Relaxed crystal structures

CaCr2Al20 (Fd-3m), relaxed in r2SCAN:
{"group": "Fd-3m", "origin": 2, "cell": {"a": 14.381}, "sites": [["Ca", "8a", 0.125, 0.125, 0.125], ["Cr", "16d", 0.5, 0.5, 0.5], ["Al", "16c", 0, 0, 0], ["Al", "48f", 0.4884, 0.125, 0.125], ["Al", "96g", 0.0584, 0.0584, 0.3262]]}

Mg3V2Al18 (Fd-3m), relaxed in r2SCAN:
{"group": "Fd-3m", "origin": 2, "cell": {"a": 14.478}, "sites": [["Mg", "8a", 0.125, 0.125, 0.125], ["V", "16d", 0.5, 0.5, 0.5], ["Mg", "16c", 0, 0, 0], ["Al", "48f", 0.4856, 0.125, 0.125], ["Al", "96g", 0.0584, 0.0584, 0.3257]]}

CaMo2Al20 (Fd-3m), relaxed in r2SCAN:
{"group": "Fd-3m", "origin": 2, "cell": {"a": 14.522}, "sites": [["Ca", "8a", 0.125, 0.125, 0.125], ["Mo", "16d", 0.5, 0.5, 0.5], ["Al", "16c", 0, 0, 0], ["Al", "48f", 0.4854, 0.125, 0.125], ["Al", "96g", 0.0591, 0.0591, 0.3242]]}

ThW2Al20 (Fd-3m), relaxed in r2SCAN:
{"group": "Fd-3m", "origin": 2, "cell": {"a": 14.555}, "sites": [["Th", "8a", 0.125, 0.125, 0.125], ["W", "16d", 0.5, 0.5, 0.5], ["Al", "16c", 0, 0, 0], ["Al", "48f", 0.4872, 0.125, 0.125], ["Al", "96g", 0.0587, 0.0587, 0.3251]]}

CaTi2Al20 (Fd-3m), relaxed in r2SCAN:
{"group": "Fd-3m", "origin": 2, "cell": {"a": 14.6}, "sites": [["Ca", "8a", 0.125, 0.125, 0.125], ["Ti", "16d", 0.5, 0.5, 0.5], ["Al", "16c", 0, 0, 0], ["Al", "48f", 0.4863, 0.125, 0.125], ["Al", "96g", 0.0593, 0.0593, 0.325]]}

ThMn2Al20 (Fd-3m), relaxed in r2SCAN:
{"group": "Fd-3m", "origin": 2, "cell": {"a": 14.428}, "sites": [["Th", "8a", 0.125, 0.125, 0.125], ["Mn", "16d", 0.5, 0.5, 0.5], ["Al", "16c", 0, 0, 0], ["Al", "48f", 0.4891, 0.125, 0.125], ["Al", "96g", 0.0584, 0.0584, 0.3266]]}

CaTi2Al14Si6 (Fd-3m), relaxed in PBEsol:
{"group": "Fd-3m", "origin": 2, "cell": {"a": 14.344}, "sites": [["Ca", "8a", 0.125, 0.125, 0.125], ["Ti", "16d", 0.5, 0.5, 0.5], ["Al", "16c", 0, 0, 0], ["Si", "48f", 0.4848, 0.125, 0.125], ["Al", "96g", 0.0591, 0.0591, 0.3239]]}

ThSc2W2Al18 (Fd-3m), relaxed in r2SCAN:
{"group": "Fd-3m", "origin": 2, "cell": {"a": 14.63}, "sites": [["Th", "8a", 0.125, 0.125, 0.125], ["W", "16d", 0.5, 0.5, 0.5], ["Sc", "16c", 0, 0, 0], ["Al", "48f", 0.4877, 0.125, 0.125], ["Al", "96g", 0.0583, 0.0583, 0.3249]]}

ThHf2W2Al18 (Fd-3m), relaxed in r2SCAN:
{"group": "Fd-3m", "origin": 2, "cell": {"a": 14.581}, "sites": [["Th", "8a", 0.125, 0.125, 0.125], ["W", "16d", 0.5, 0.5, 0.5], ["Hf", "16c", 0, 0, 0], ["Al", "48f", 0.4876, 0.125, 0.125], ["Al", "96g", 0.0594, 0.0594, 0.3245]]}
